Relaxed structures from a DFT study of these cases:
- Al on Nb's site in NbC (Fm-3m)
- dissolved Al in NbC (Fm-3m)
- Al on C's site in NbC (Fm-3m)
- interstitial Al in NbC (Fm-3m)
- Al migration by the interstitial mechanism in NbC (Fm-3m)
- Al migration by the vacancy mechanism in NbC (Fm-3m)
- a neutral C vacancy in NbC (Fm-3m)

They can include metastable forms and reference structures, such as a clean host or a free molecule. Learned potentials proposed many of the starting structures, and made any amorphous part.

The perfect supercell (64 C and 64 Nb atoms), relaxed in r2SCAN:
128
Lattice="0 8.9638 8.9638 8.9638 0 8.9638 8.9638 8.9638 0" pbc="T T T"
C 2.237 2.241 2.24
C 4.478 4.482 2.24
C 6.719 6.723 2.24
C 8.96 8.963 2.24
C 4.478 2.241 4.481
C 2.237 4.482 4.481
Nb 4.462 4.494 4.459
C 6.719 4.482 4.481
C 4.478 6.723 4.481
Nb 6.702 6.724 4.498
C 8.96 6.722 4.481
Nb 4.494 8.951 4.503
C 6.719 8.963 4.481
Nb 8.944 8.976 4.46
C 11.201 8.963 4.481
C 8.96 11.204 4.481
Nb 11.184 11.207 4.498
Nb 8.976 13.433 4.503
C 6.719 2.241 6.722
C 4.478 4.482 6.722
Nb 6.703 4.494 6.7
C 8.96 4.482 6.722
C 2.237 6.723 6.722
Nb 4.495 6.721 6.705
C 6.719 6.722 6.722
Nb 8.943 6.724 6.739
C 11.201 6.722 6.722
C 4.478 8.963 6.722
Nb 6.735 8.951 6.744
C 8.96 8.963 6.722
Nb 11.184 8.976 6.7
C 13.442 8.963 6.722
C 6.719 11.204 6.722
Nb 8.977 11.203 6.705
C 11.201 11.204 6.722
Nb 13.425 11.206 6.739
C 8.96 13.445 6.722
Nb 11.217 13.433 6.744
Nb 8.944 4.494 8.941
Nb 6.736 6.721 8.946
Nb 4.462 8.976 8.941
Nb 13.426 8.976 8.941
Nb 11.218 11.202 8.946
Nb 8.944 13.458 8.941
C 8.96 2.241 8.963
C 6.719 4.482 8.963
C 11.201 4.482 8.963
C 4.478 6.723 8.963
C 8.96 6.723 8.963
Nb 11.184 6.725 8.98
C 13.442 6.723 8.963
C 2.237 8.963 8.963
C 6.719 8.963 8.963
Nb 8.976 8.951 8.984
C 11.201 8.963 8.963
C 15.683 8.963 8.963
C 4.478 11.204 8.963
Nb 6.702 11.206 8.98
C 8.96 11.204 8.963
C 13.442 11.204 8.963
Nb 15.666 11.206 8.98
Nb 4.494 13.433 8.985
C 6.719 13.445 8.963
C 11.201 13.445 8.963
Nb 13.458 13.433 8.985
C 8.96 15.686 8.963
Nb 11.184 15.688 8.98
Nb 8.976 17.915 8.984
C 8.96 4.482 11.204
Nb 11.185 4.494 11.182
C 6.719 6.723 11.204
Nb 8.977 6.721 11.187
C 11.201 6.723 11.204
Nb 13.425 6.724 11.221
C 4.478 8.963 11.204
Nb 6.703 8.976 11.182
C 8.96 8.963 11.204
Nb 11.217 8.951 11.226
C 13.442 8.963 11.204
Nb 15.667 8.976 11.182
Nb 4.495 11.203 11.187
C 6.719 11.204 11.204
Nb 8.943 11.206 11.22
C 11.201 11.204 11.204
Nb 13.459 11.203 11.187
C 15.683 11.204 11.204
Nb 17.907 11.206 11.221
Nb 6.735 13.433 11.226
C 8.96 13.445 11.204
C 13.442 13.445 11.204
Nb 15.699 13.433 11.226
Nb 11.185 13.457 11.182
Nb 8.977 15.685 11.187
C 11.201 15.686 11.204
Nb 13.425 15.687 11.22
Nb 11.217 17.915 11.226
C 8.96 6.723 13.445
Nb 11.218 6.72 13.428
C 6.719 8.963 13.445
Nb 8.944 8.976 13.423
C 11.201 8.963 13.445
Nb 6.736 11.202 13.428
C 8.96 11.204 13.445
C 13.442 11.204 13.445
Nb 15.7 11.203 13.428
C 11.201 13.445 13.445
C 15.683 13.445 13.445
Nb 13.425 13.458 13.423
Nb 11.218 15.684 13.428
C 13.442 15.686 13.445
Nb 11.184 11.207 13.462
Nb 8.976 13.433 13.467
Nb 15.666 15.688 13.462
Nb 13.458 17.915 13.466
C 8.96 8.963 15.686
Nb 11.184 8.976 15.664
Nb 8.977 11.203 15.669
C 11.201 11.204 15.686
Nb 13.425 11.206 15.702
Nb 11.217 13.433 15.708
C 13.442 13.445 15.686
Nb 15.667 13.457 15.664
Nb 13.459 15.685 15.669
C 15.683 15.686 15.686
Nb 17.907 15.688 15.702
Nb 15.699 17.915 15.708
Nb 11.218 11.202 17.91
Nb 15.7 15.684 17.91
